Relaxed structures from a DFT study of Si substituting for Co at the Σ5 (310)[001] symmetric tilt grain boundary in fluorite CoSi2

They can include metastable forms and reference structures, such as a clean host or a free molecule. Learned potentials proposed many of the starting structures, and made any amorphous part.

A periodic cell (Co57Si117), relaxed in r2SCAN with the first 30 atoms held:
174
Lattice="10.6311 0 0 0 8.4046 0 0 0 24.8159" pbc="T T T"
Co 2.725 0.786 0.029
Si 3.656 7.072 0.006
Co 8.019 0.847 0.064
Si 0.061 6.964 0.959
Si 1.296 2.67 1.147
Si 9.299 2.707 1.142
Si 6.72 2.503 1.173
Si 3.938 2.69 1.153
Co 5.468 6.508 1.215
Co 7.831 4.404 1.833
Si 4.041 0.046 1.969
Si 6.635 0.032 1.978
Si 9.235 0.237 1.963
Si 1.421 0.259 1.953
Co 2.629 4.325 1.968
Co 8.079 4.057 22.852
Si 1.355 8.123 22.975
Si 9.35 8.109 22.986
Si 1.401 2.174 23.518
Si 9.254 2.189 23.509
Co 5.449 6.568 23.541
Si 6.733 2.352 23.583
Si 3.936 2.537 23.591
Co 0.077 6.292 23.7
Co 10.608 3.738 24.37
Si 6.377 4.64 24.621
Co 4.04 4.792 24.641
Si 8.87 5.306 24.746
Si 1.798 5.151 24.792
Si 7.248 7.15 24.793
Co 5.317 1.774 2.718
Co 10.611 1.851 2.8
Si 1.362 5.994 2.81
Si 9.264 5.995 2.772
Si 3.981 5.964 2.87
Si 6.683 6.007 3.001
Si 6.622 3.477 3.647
Si 9.245 3.531 3.605
Co 2.661 7.712 3.629
Si 1.347 3.505 3.658
Si 3.992 3.47 3.663
Co 8.011 7.72 3.669
Co 10.607 5.189 4.433
Si 1.326 0.983 4.486
Si 4.007 0.974 4.488
Si 6.634 0.971 4.496
Si 9.322 0.994 4.5
Co 5.316 5.144 4.554
Co 2.674 2.641 5.335
Co 7.967 2.659 5.306
Si 1.331 6.855 5.317
Si 3.988 6.855 5.33
Si 9.314 6.865 5.346
Si 6.659 6.861 5.372
Si 9.312 4.343 6.147
Si 1.341 4.357 6.123
Co 0.011 0.135 6.167
Co 5.319 0.134 6.186
Si 3.988 4.31 6.204
Si 6.674 4.334 6.199
Si 1.342 1.812 7.012
Si 3.986 1.803 7.042
Si 6.667 1.804 7.036
Si 9.305 1.821 6.993
Co 2.661 6.019 7.017
Co 8.003 6.021 7.04
Co 0.038 3.527 7.811
Si 1.328 7.694 7.831
Si 9.309 7.73 7.847
Co 5.366 3.498 7.882
Si 4.008 7.676 7.856
Si 6.644 7.68 7.874
Co 2.615 0.925 8.745
Co 7.978 0.958 8.745
Si 6.74 5.131 8.711
Si 1.341 5.204 8.686
Si 3.992 5.154 8.668
Si 9.369 5.223 8.678
Si 9.321 2.647 9.382
Si 3.967 2.656 9.44
Si 1.336 2.68 9.519
Si 6.676 2.718 9.637
Co 5.357 6.768 9.62
Co 0.005 7.034 9.594
Si 4.014 0.072 10.288
Si 6.626 0.087 10.354
Co 2.712 4.301 10.396
Si 9.309 0.322 10.53
Co 8.237 4.285 10.452
Si 1.301 0.286 10.568
Co 5.183 1.814 11.132
Si 1.402 6.08 11.064
Si 9.152 6.276 11.091
Si 6.686 5.808 11.187
Si 3.924 6.051 11.172
Co 10.482 2.267 11.347
Si 10.428 4.501 11.973
Si 1.868 2.978 12.243
Si 4.242 3.779 12.221
Si 3.371 1.152 12.344
Co 6.523 3.626 12.267
Si 6.902 1.254 12.431
Si 8.63 2.96 12.55
Co 2.524 7.479 12.466
Co 7.869 7.577 12.472
Si 10.561 1.418 13.362
Co 5.108 1.855 13.617
Si 1.318 5.731 13.581
Si 6.626 5.71 13.575
Si 3.889 5.888 13.58
Si 9.195 5.867 13.611
Co 2.717 4.006 14.201
Co 7.981 4.112 14.391
Si 1.374 8.195 14.377
Si 9.163 8.218 14.39
Si 3.949 8.365 14.401
Si 6.545 8.358 14.417
Co 5.271 6.633 15.14
Si 1.331 2.413 15.184
Si 9.236 2.421 15.24
Co 10.619 6.585 15.2
Si 6.597 2.463 15.27
Si 3.913 2.422 15.396
Si 1.347 4.889 16.029
Si 3.962 4.926 16.046
Co 2.599 0.695 16.081
Co 7.929 0.721 16.058
Si 6.612 4.947 16.089
Si 9.274 4.918 16.083
Co 0.001 3.221 16.856
Si 1.295 7.412 16.918
Si 3.976 7.442 16.925
Si 6.597 7.438 16.912
Si 9.281 7.442 16.91
Co 5.282 3.277 16.961
Si 9.279 1.555 17.741
Co 2.651 5.748 17.726
Si 1.304 1.545 17.759
Si 3.967 1.544 17.772
Si 6.612 1.568 17.757
Co 7.942 5.774 17.751
Si 9.277 4.057 18.545
Si 1.322 4.057 18.559
Si 3.961 4.086 18.635
Si 6.63 4.095 18.616
Co 5.299 8.272 18.614
Co 10.614 8.272 18.58
Co 2.641 2.377 19.434
Co 7.955 2.394 19.436
Si 1.329 6.586 19.429
Si 9.288 6.591 19.426
Si 3.969 6.585 19.462
Si 6.642 6.602 19.472
Si 1.343 0.671 20.249
Si 9.286 0.709 20.232
Co 10.603 4.88 20.218
Si 3.993 0.725 20.307
Si 6.626 0.722 20.286
Co 5.3 4.903 20.335
Si 1.266 3.166 21.071
Si 3.915 3.249 21.113
Si 9.322 3.178 21.087
Si 6.68 3.253 21.122
Co 2.663 7.443 21.174
Co 8.018 7.472 21.163
Si 1.312 5.745 21.848
Si 6.727 5.711 21.899
Si 9.324 5.731 21.918
Co 10.626 1.369 21.962
Co 5.309 1.63 22.038
Si 3.951 5.667 22.061
Co 2.451 4.043 22.78
Si 4.026 8.315 22.782
Si 6.652 8.324 22.757

A periodic cell (Co57Si117), relaxed in r2SCAN with the first 30 atoms held:
174
Lattice="10.6311 0 0 0 8.4046 0 0 0 24.8159" pbc="T T T"
Co 2.725 0.786 0.029
Si 3.656 7.072 0.006
Co 8.019 0.847 0.064
Si 0.061 6.964 0.959
Si 1.296 2.67 1.147
Si 9.299 2.707 1.142
Si 6.72 2.503 1.173
Si 3.938 2.69 1.153
Co 5.468 6.508 1.215
Co 7.831 4.404 1.833
Si 4.041 0.046 1.969
Si 6.635 0.032 1.978
Si 9.235 0.237 1.963
Si 1.421 0.259 1.953
Co 2.629 4.325 1.968
Co 8.079 4.057 22.852
Si 1.355 8.123 22.975
Si 9.35 8.109 22.986
Si 1.401 2.174 23.518
Si 9.254 2.189 23.509
Co 5.449 6.568 23.541
Si 6.733 2.352 23.583
Si 3.936 2.537 23.591
Co 0.077 6.292 23.7
Co 10.608 3.738 24.37
Si 6.377 4.64 24.621
Co 4.04 4.792 24.641
Si 8.87 5.306 24.746
Si 1.798 5.151 24.792
Si 7.248 7.15 24.793
Co 5.315 1.774 2.716
Co 10.607 1.853 2.8
Si 1.356 5.993 2.809
Si 9.259 5.998 2.77
Si 3.975 5.966 2.868
Si 6.68 6.006 2.998
Si 6.613 3.48 3.645
Si 9.235 3.53 3.607
Co 2.655 7.714 3.627
Si 1.34 3.507 3.654
Si 3.984 3.469 3.66
Co 8.001 7.723 3.664
Co 10.598 5.188 4.431
Si 1.316 0.984 4.481
Si 3.998 0.977 4.484
Si 6.621 0.972 4.496
Si 9.305 1.002 4.496
Co 5.304 5.144 4.547
Co 2.663 2.641 5.33
Co 7.946 2.661 5.308
Si 1.319 6.857 5.309
Si 3.978 6.855 5.329
Si 9.302 6.867 5.334
Si 6.636 6.867 5.357
Si 9.286 4.346 6.134
Si 1.323 4.351 6.119
Co 5.304 0.137 6.186
Co 10.624 0.141 6.153
Si 3.971 4.313 6.194
Si 6.642 4.329 6.205
Si 1.325 1.812 7.003
Si 3.969 1.806 7.044
Si 6.638 1.818 7.038
Si 9.279 1.821 7.004
Co 2.649 6.013 7.008
Co 7.971 6.03 7.012
Co 0.011 3.519 7.8
Si 1.327 7.704 7.796
Si 9.273 7.734 7.819
Co 5.312 3.506 7.897
Si 3.989 7.677 7.857
Si 6.615 7.679 7.878
Si 9.346 5.227 8.637
Co 2.611 0.927 8.731
Co 7.948 0.957 8.745
Si 3.932 5.148 8.691
Si 6.697 5.149 8.681
Si 1.302 5.212 8.659
Si 9.307 2.647 9.428
Si 1.303 2.664 9.489
Si 3.916 2.677 9.475
Co 0 7.031 9.517
Si 6.651 2.721 9.618
Co 5.305 6.767 9.614
Si 3.97 0.077 10.328
Co 8.154 4.343 10.349
Si 6.595 0.076 10.35
Co 2.565 4.322 10.436
Si 1.28 0.275 10.537
Si 9.279 0.269 10.523
Si 1.36 6.181 11.044
Si 9.227 6.205 11.032
Co 5.185 1.822 11.134
Si 6.675 5.839 11.163
Si 3.899 6.03 11.161
Co 10.562 2.095 11.277
Co 10.623 4.678 12.023
Co 6.579 3.603 12.249
Si 4.241 3.738 12.227
Si 1.775 3.071 12.324
Si 8.81 3.208 12.348
Si 3.39 1.223 12.379
Si 6.992 1.308 12.385
Co 2.608 7.513 12.448
Co 7.883 7.574 12.391
Si 10.574 1.441 13.345
Si 9.209 5.769 13.443
Si 1.399 5.683 13.458
Si 6.638 5.686 13.547
Co 5.194 1.816 13.616
Si 3.934 5.885 13.572
Si 9.058 8.268 14.232
Co 2.746 4.038 14.274
Si 1.508 8.29 14.285
Co 8.027 4.106 14.377
Si 4.024 8.357 14.389
Si 6.547 8.356 14.372
Co 5.315 6.614 15.135
Si 1.378 2.39 15.184
Si 9.268 2.4 15.212
Si 0.003 6.629 15.192
Si 6.648 2.452 15.259
Si 3.972 2.414 15.378
Co 7.984 0.675 16.024
Co 2.639 0.676 16.061
Si 1.456 4.791 16.053
Si 9.228 4.818 16.116
Si 4.032 4.917 16.067
Si 6.637 4.931 16.078
Co 0.031 3.228 16.837
Si 4.031 7.432 16.919
Si 6.608 7.428 16.907
Co 5.332 3.256 16.961
Si 1.412 7.484 17.034
Si 9.223 7.49 17.033
Si 6.654 1.544 17.743
Si 9.305 1.571 17.738
Co 2.655 5.751 17.71
Co 7.984 5.766 17.743
Si 3.996 1.54 17.771
Si 1.34 1.562 17.756
Si 9.306 4.046 18.569
Si 1.34 4.053 18.581
Si 3.985 4.078 18.62
Si 6.657 4.088 18.62
Co 0.007 8.273 18.575
Co 5.325 8.263 18.609
Co 2.661 2.376 19.432
Co 7.979 2.387 19.43
Si 1.349 6.579 19.459
Si 3.986 6.585 19.463
Si 6.663 6.595 19.471
Si 9.307 6.588 19.461
Si 9.302 0.7 20.242
Co 10.621 4.877 20.224
Si 1.36 0.675 20.26
Si 4.013 0.718 20.305
Si 6.638 0.723 20.288
Co 5.312 4.901 20.32
Si 1.282 3.158 21.075
Si 3.93 3.249 21.113
Si 6.691 3.246 21.119
Si 9.332 3.175 21.094
Co 2.676 7.439 21.177
Co 8.023 7.466 21.167
Si 1.324 5.745 21.864
Si 6.728 5.709 21.901
Si 9.331 5.725 21.927
Co 0.001 1.369 21.963
Co 5.315 1.63 22.04
Si 3.963 5.661 22.061
Co 2.46 4.04 22.781
Si 4.03 8.319 22.786
Si 6.656 8.323 22.758

A slab (Co57Si117, net moment 0.9 μB), relaxed in r2SCAN with the first 30 atoms held:
174
Lattice="10.6311 0 0 0 8.4046 0 0 0 37.41" pbc="T T F"
Co 8.067 4.074 16.045
Si 1.344 8.139 16.164
Si 9.346 8.125 16.172
Si 1.404 2.187 16.713
Si 9.239 2.201 16.705
Co 5.44 6.574 16.734
Si 6.723 2.365 16.77
Si 3.931 2.54 16.78
Co 0.066 6.302 16.896
Co 10.599 3.744 17.556
Si 6.369 4.648 17.812
Co 4.032 4.795 17.834
Si 8.862 5.316 17.937
Co 2.718 0.79 18.036
Si 1.79 5.16 17.973
Si 3.649 7.077 18.015
Si 7.239 7.159 17.986
Co 8.003 0.861 18.071
Si 0.05 6.97 18.975
Si 9.291 2.719 19.149
Si 6.713 2.516 19.182
Si 1.285 2.681 19.154
Si 3.923 2.696 19.159
Co 5.461 6.512 19.225
Co 7.825 4.416 19.842
Si 6.624 0.042 19.986
Si 4.031 0.055 19.976
Si 9.226 0.244 19.969
Si 1.411 0.268 19.961
Co 2.617 4.339 19.97
Si 10.624 1.443 6.489
Si 5.322 1.539 6.465
Si 9.379 5.748 6.834
Si 1.217 5.738 6.863
Si 3.888 5.745 6.891
Co 2.604 4.095 7.55
Co 7.976 4.089 7.571
Si 1.372 8.186 7.594
Si 9.233 8.174 7.569
Si 3.963 8.276 7.57
Si 6.673 8.275 7.625
Co 5.325 6.592 8.316
Si 1.294 2.392 8.409
Si 3.986 2.439 8.41
Si 6.624 2.402 8.416
Si 9.291 2.425 8.393
Co 10.622 6.628 8.569
Co 2.681 0.722 9.216
Co 7.972 0.732 9.249
Si 3.979 4.9 9.248
Si 6.649 4.93 9.215
Si 1.339 4.905 9.278
Si 9.264 4.91 9.255
Co 5.311 3.244 10.097
Co 10.615 3.239 10.079
Si 4.023 7.43 10.065
Si 6.628 7.434 10.078
Si 1.368 7.469 10.139
Si 9.278 7.477 10.159
Si 1.333 1.555 10.912
Si 3.99 1.551 10.921
Si 6.641 1.567 10.939
Si 9.302 1.559 10.934
Co 2.695 5.766 10.94
Co 7.941 5.766 10.939
Si 1.345 4.068 11.754
Si 3.994 4.072 11.789
Si 6.628 4.082 11.771
Si 9.275 4.066 11.75
Co 0.019 8.29 11.812
Co 5.316 8.268 11.779
Co 2.663 2.379 12.604
Co 7.963 2.399 12.625
Si 1.352 6.595 12.632
Si 9.298 6.603 12.617
Si 3.992 6.596 12.668
Si 6.65 6.604 12.657
Si 9.291 0.721 13.428
Co 10.616 4.897 13.408
Si 1.369 0.692 13.459
Si 4.011 0.727 13.477
Si 6.625 0.728 13.466
Co 5.311 4.902 13.505
Si 1.277 3.175 14.246
Si 9.324 3.199 14.279
Si 3.926 3.253 14.29
Si 6.684 3.259 14.305
Co 8.017 7.484 14.344
Co 2.675 7.458 14.37
Si 6.72 5.723 15.084
Si 9.322 5.745 15.104
Si 1.321 5.759 15.052
Co 10.623 1.395 15.156
Co 5.309 1.635 15.224
Si 3.96 5.673 15.236
Si 6.651 8.329 15.944
Co 2.46 4.047 15.96
Si 4.026 8.328 15.98
Co 5.304 1.787 20.725
Co 10.595 1.866 20.807
Si 1.343 6.004 20.832
Si 9.252 6.01 20.798
Si 3.96 5.982 20.88
Si 6.672 6.018 21.014
Si 9.229 3.546 21.624
Co 2.645 7.728 21.644
Si 1.321 3.53 21.663
Si 3.978 3.489 21.664
Si 6.601 3.497 21.659
Co 7.99 7.737 21.681
Si 1.309 1.005 22.491
Si 3.985 0.997 22.503
Si 6.614 0.993 22.511
Si 9.291 1.024 22.507
Co 10.588 5.203 22.469
Co 5.29 5.163 22.565
Co 2.65 2.677 23.328
Co 7.937 2.69 23.323
Si 1.318 6.87 23.339
Si 3.961 6.874 23.354
Si 6.623 6.886 23.379
Si 9.28 6.878 23.367
Co 5.293 0.155 24.202
Co 10.616 0.16 24.159
Si 3.959 4.335 24.22
Si 6.621 4.341 24.232
Si 1.303 4.363 24.171
Si 9.281 4.356 24.18
Si 1.309 1.843 24.989
Si 9.273 1.843 25.01
Si 3.982 1.857 25.027
Si 6.614 1.854 25.036
Co 7.934 6.031 25.048
Co 2.647 6.024 25.054
Si 1.357 7.763 25.808
Si 9.239 7.757 25.817
Co 5.294 3.547 25.936
Co 10.622 3.508 25.879
Si 3.973 7.72 25.892
Si 6.587 7.698 25.916
Co 2.643 1.032 26.689
Co 7.925 0.999 26.708
Si 1.308 5.205 26.722
Si 9.295 5.204 26.677
Si 3.902 5.182 26.776
Si 6.67 5.193 26.771
Co 10.626 6.972 27.405
Si 9.303 2.639 27.535
Si 1.285 2.66 27.563
Si 3.955 2.695 27.563
Si 6.65 2.716 27.612
Co 5.242 6.834 27.667
Si 1.266 0.211 28.345
Si 6.636 0.118 28.397
Si 3.932 0.201 28.386
Si 9.239 0.172 28.419
Co 8.12 4.363 28.449
Co 2.524 4.35 28.565
Si 9.394 6.152 29.03
Si 1.229 6.142 29.167
Co 5.304 1.801 29.27
Co 10.578 1.846 29.299
Si 6.542 5.894 29.251
Si 3.79 6.162 29.255
Si 4.199 3.628 29.944
Co 10.58 4.327 30.049
Co 2.517 7.827 30.05
Si 8.758 2.902 30.141
Co 7.922 7.539 30.075
Si 1.771 2.872 30.152
Co 6.561 3.639 30.224
Si 6.99 1.157 30.644
Si 3.636 1.241 30.692
Si 8.253 5.232 30.915

A slab (Co57Si117, net moment 0.6 μB), relaxed in r2SCAN with the first 30 atoms held:
174
Lattice="10.6311 0 0 0 8.4046 0 0 0 37.41" pbc="T T F"
Co 8.067 4.074 16.045
Si 1.344 8.139 16.164
Si 9.346 8.125 16.172
Si 1.404 2.187 16.713
Si 9.239 2.201 16.705
Co 5.44 6.574 16.734
Si 6.723 2.365 16.77
Si 3.931 2.54 16.78
Co 0.066 6.302 16.896
Co 10.599 3.744 17.556
Si 6.369 4.648 17.812
Co 4.032 4.795 17.834
Si 8.862 5.316 17.937
Co 2.718 0.79 18.036
Si 1.79 5.16 17.973
Si 3.649 7.077 18.015
Si 7.239 7.159 17.986
Co 8.003 0.861 18.071
Si 0.05 6.97 18.975
Si 9.291 2.719 19.149
Si 6.713 2.516 19.182
Si 1.285 2.681 19.154
Si 3.923 2.696 19.159
Co 5.461 6.512 19.225
Co 7.825 4.416 19.842
Si 6.624 0.042 19.986
Si 4.031 0.055 19.976
Si 9.226 0.244 19.969
Si 1.411 0.268 19.961
Co 2.617 4.339 19.97
Si 10.623 1.451 6.503
Co 5.287 1.533 6.808
Si 9.371 5.75 6.824
Si 1.227 5.724 6.862
Si 3.936 5.68 6.882
Co 2.613 4.084 7.545
Co 7.977 4.1 7.561
Si 1.392 8.198 7.587
Si 9.22 8.179 7.566
Si 3.965 8.306 7.597
Si 6.633 8.349 7.654
Co 5.323 6.604 8.299
Si 1.301 2.383 8.418
Si 3.968 2.435 8.4
Si 6.642 2.422 8.401
Si 9.284 2.43 8.397
Co -0.001 6.637 8.54
Si 3.979 4.899 9.248
Si 6.645 4.932 9.205
Si 9.268 4.924 9.246
Co 2.662 0.712 9.265
Co 7.988 0.727 9.275
Si 1.341 4.91 9.271
Co 5.308 3.253 10.104
Co 10.616 3.251 10.077
Si 4.024 7.426 10.056
Si 6.633 7.428 10.064
Si 1.349 7.46 10.143
Si 9.289 7.468 10.153
Si 1.318 1.562 10.93
Si 3.994 1.557 10.922
Si 6.642 1.575 10.928
Si 9.314 1.562 10.945
Co 2.695 5.77 10.935
Co 7.941 5.765 10.936
Si 1.345 4.071 11.759
Si 3.99 4.078 11.795
Si 6.628 4.087 11.775
Si 9.278 4.071 11.752
Co 0.015 8.284 11.82
Co 5.321 8.27 11.762
Co 2.665 2.381 12.606
Co 7.961 2.402 12.62
Si 1.354 6.593 12.634
Si 9.294 6.6 12.62
Si 3.992 6.599 12.668
Si 6.652 6.604 12.656
Si 9.287 0.722 13.434
Co 10.615 4.896 13.412
Si 1.37 0.692 13.461
Si 4.014 0.725 13.472
Si 6.625 0.729 13.463
Co 5.31 4.906 13.507
Si 1.278 3.176 14.248
Si 9.322 3.198 14.279
Si 3.928 3.255 14.292
Si 6.683 3.259 14.304
Co 8.012 7.484 14.347
Co 2.679 7.458 14.373
Si 6.72 5.722 15.085
Si 9.321 5.747 15.105
Si 1.323 5.762 15.054
Co 10.623 1.397 15.156
Co 5.31 1.634 15.222
Si 3.959 5.67 15.24
Si 6.65 8.329 15.945
Co 2.46 4.047 15.96
Si 4.025 8.332 15.982
Co 5.305 1.787 20.724
Co 10.595 1.864 20.809
Si 1.345 6.005 20.829
Si 9.251 6.013 20.793
Si 3.961 5.981 20.881
Si 6.673 6.019 21.012
Si 9.231 3.548 21.62
Co 2.644 7.724 21.649
Si 1.317 3.531 21.657
Si 3.977 3.49 21.663
Si 6.6 3.498 21.66
Co 7.994 7.739 21.68
Si 1.302 0.996 22.496
Si 3.978 1.001 22.495
Si 6.62 0.996 22.506
Si 9.301 1.017 22.519
Co 10.589 5.207 22.46
Co 5.288 5.165 22.566
Co 2.638 2.677 23.322
Co 7.947 2.693 23.322
Si 1.317 6.867 23.351
Si 3.948 6.864 23.368
Si 6.621 6.89 23.366
Si 9.296 6.887 23.365
Co 5.289 0.157 24.183
Co 10.625 0.152 24.188
Si 3.944 4.341 24.209
Si 6.627 4.348 24.226
Si 1.293 4.364 24.167
Si 9.28 4.37 24.172
Si 1.31 1.848 24.997
Si 3.977 1.85 25.009
Si 6.623 1.844 25.028
Si 9.29 1.848 25.01
Co 7.948 6.059 25.028
Co 2.62 6.011 25.081
Co 5.275 3.529 25.9
Co 10.62 3.535 25.878
Si 1.328 7.741 25.863
Si 3.956 7.724 25.856
Si 6.594 7.719 25.889
Si 9.292 7.732 25.881
Co 2.658 1.034 26.684
Co 7.961 0.999 26.701
Si 6.611 5.218 26.69
Si 9.288 5.223 26.67
Si 3.884 5.141 26.784
Si 1.325 5.176 26.795
Si 1.308 2.665 27.499
Si 6.664 2.722 27.545
Si 9.292 2.68 27.53
Si 4.017 2.663 27.583
Co 5.183 6.841 27.601
Co 0.021 6.899 27.552
Si 6.652 0.082 28.349
Si 1.292 0.214 28.32
Co 7.992 4.449 28.338
Si 3.994 0.235 28.385
Si 9.293 0.23 28.443
Co 2.547 4.213 28.659
Si 9.298 6.124 29.093
Co 0.084 1.928 29.244
Si 6.498 5.987 29.152
Si 3.776 6.136 29.224
Co 5.494 1.793 29.272
Si 1.269 6.093 29.329
Si 9.058 3.366 29.975
Si 4.297 3.537 29.962
Co 7.929 7.618 30.035
Co 2.57 7.894 29.989
Si 2.096 2.345 30.338
Co 6.765 3.58 30.271
Si 7.313 1.303 30.549
Si 0.632 4.085 30.63
Si 4.033 0.977 30.802
Si 7.85 5.512 31.019

A slab (Co57Si117, net moment 2.8 μB), relaxed in r2SCAN with the first 30 atoms held:
174
Lattice="10.6311 0 0 0 8.4046 0 0 0 37.41" pbc="T T F"
Co 8.067 4.074 16.045
Si 1.344 8.139 16.164
Si 9.346 8.125 16.172
Si 1.404 2.187 16.713
Si 9.239 2.201 16.705
Co 5.44 6.574 16.734
Si 6.723 2.365 16.77
Si 3.931 2.54 16.78
Co 0.066 6.302 16.896
Co 10.599 3.744 17.556
Si 6.369 4.648 17.812
Co 4.032 4.795 17.834
Si 8.862 5.316 17.937
Co 2.718 0.79 18.036
Si 1.79 5.16 17.973
Si 3.649 7.077 18.015
Si 7.239 7.159 17.986
Co 8.003 0.861 18.071
Si 0.05 6.97 18.975
Si 9.291 2.719 19.149
Si 6.713 2.516 19.182
Si 1.285 2.681 19.154
Si 3.923 2.696 19.159
Co 5.461 6.512 19.225
Co 7.825 4.416 19.842
Si 6.624 0.042 19.986
Si 4.031 0.055 19.976
Si 9.226 0.244 19.969
Si 1.411 0.268 19.961
Co 2.617 4.339 19.97
Si 10.623 1.452 6.503
Co 5.287 1.533 6.809
Si 9.371 5.749 6.824
Si 1.225 5.723 6.862
Si 3.936 5.681 6.882
Co 2.613 4.084 7.546
Co 7.977 4.099 7.562
Si 1.392 8.198 7.587
Si 9.22 8.18 7.566
Si 3.965 8.306 7.596
Si 6.634 8.349 7.655
Co 5.323 6.604 8.298
Si 1.301 2.383 8.418
Si 3.968 2.436 8.4
Si 6.643 2.422 8.401
Si 9.284 2.43 8.398
Co -0.001 6.637 8.54
Si 3.979 4.899 9.248
Si 6.645 4.932 9.205
Si 9.268 4.924 9.246
Co 2.662 0.712 9.265
Co 7.988 0.727 9.275
Si 1.341 4.91 9.271
Co 5.308 3.254 10.104
Co 10.616 3.251 10.077
Si 4.024 7.426 10.056
Si 6.633 7.428 10.065
Si 1.349 7.46 10.143
Si 9.289 7.468 10.154
Si 1.318 1.562 10.93
Si 3.994 1.557 10.922
Si 6.642 1.575 10.929
Si 9.314 1.562 10.945
Co 2.695 5.77 10.935
Co 7.941 5.765 10.937
Si 1.345 4.071 11.759
Si 3.99 4.078 11.796
Si 6.628 4.087 11.776
Si 9.278 4.071 11.752
Co 0.016 8.284 11.821
Co 5.321 8.27 11.762
Co 2.665 2.381 12.606
Co 7.961 2.402 12.621
Si 1.354 6.593 12.634
Si 9.294 6.6 12.62
Si 3.992 6.599 12.668
Si 6.652 6.604 12.656
Si 9.287 0.722 13.433
Co 10.615 4.896 13.412
Si 1.371 0.693 13.461
Si 4.014 0.725 13.472
Si 6.625 0.729 13.463
Co 5.31 4.906 13.507
Si 1.278 3.176 14.248
Si 9.323 3.198 14.279
Si 3.928 3.255 14.292
Si 6.683 3.259 14.304
Co 8.012 7.484 14.347
Co 2.679 7.458 14.373
Si 6.72 5.722 15.085
Si 9.321 5.747 15.105
Si 1.323 5.762 15.054
Co 10.624 1.396 15.156
Co 5.31 1.635 15.222
Si 3.959 5.67 15.241
Si 6.65 8.33 15.946
Co 2.459 4.046 15.96
Si 4.025 8.332 15.982
Co 5.304 1.788 20.725
Co 10.595 1.863 20.808
Si 1.341 6.003 20.832
Si 9.25 6.012 20.798
Si 3.961 5.982 20.879
Si 6.675 6.021 21.014
Si 9.231 3.543 21.62
Co 2.643 7.732 21.638
Si 1.317 3.53 21.665
Si 3.974 3.486 21.671
Si 6.604 3.495 21.657
Co 7.993 7.736 21.683
Si 1.3 1 22.5
Si 3.981 1.003 22.499
Si 6.619 0.993 22.504
Si 9.299 1.014 22.516
Co 10.581 5.2 22.466
Co 5.296 5.161 22.561
Co 2.637 2.672 23.336
Co 7.948 2.684 23.32
Si 1.295 6.884 23.321
Si 3.972 6.881 23.33
Si 6.639 6.88 23.388
Si 9.278 6.879 23.381
Co 5.301 0.157 24.185
Co 10.608 0.16 24.183
Si 3.958 4.333 24.212
Si 6.639 4.345 24.215
Si 1.287 4.361 24.177
Si 9.28 4.357 24.181
Si 1.296 1.846 25.012
Si 3.973 1.843 25.031
Si 6.638 1.831 25.03
Si 9.266 1.838 25.032
Co 2.632 6.053 24.994
Co 7.954 6.026 25.077
Co 5.326 3.519 25.901
Co 10.586 3.518 25.903
Si 1.319 7.736 25.851
Si 3.965 7.723 25.853
Si 6.614 7.726 25.891
Si 9.264 7.752 25.87
Co 2.631 0.998 26.703
Si 1.28 5.244 26.663
Si 3.985 5.241 26.651
Si 9.262 5.184 26.748
Co 7.94 1.012 26.751
Si 6.652 5.18 26.754
Si 3.989 2.649 27.54
Co 10.608 6.933 27.506
Si 1.29 2.635 27.55
Si 6.599 2.683 27.596
Si 9.298 2.665 27.594
Co 5.276 6.899 27.602
Co 2.651 4.346 28.202
Si 1.279 0.201 28.419
Si 3.903 0.15 28.391
Si 6.619 0.19 28.422
Si 9.251 0.191 28.492
Co 7.983 4.31 28.571
Si 6.6 6.093 29.137
Si 9.322 6.13 29.107
Si 1.204 5.88 29.225
Si 3.871 6.016 29.233
Co 10.621 1.897 29.319
Co 5.202 1.848 29.381
Si 1.506 3.446 29.953
Si 3.876 3.617 30.001
Si 6.459 3.542 30.109
Co 2.508 7.629 30.061
Co 7.877 7.562 30.126
Si 8.748 2.694 30.253
Co 10.135 4.424 30.364
Si 3.691 0.961 30.722
Si 6.858 1.083 30.77
Si 7.988 5.222 31.02
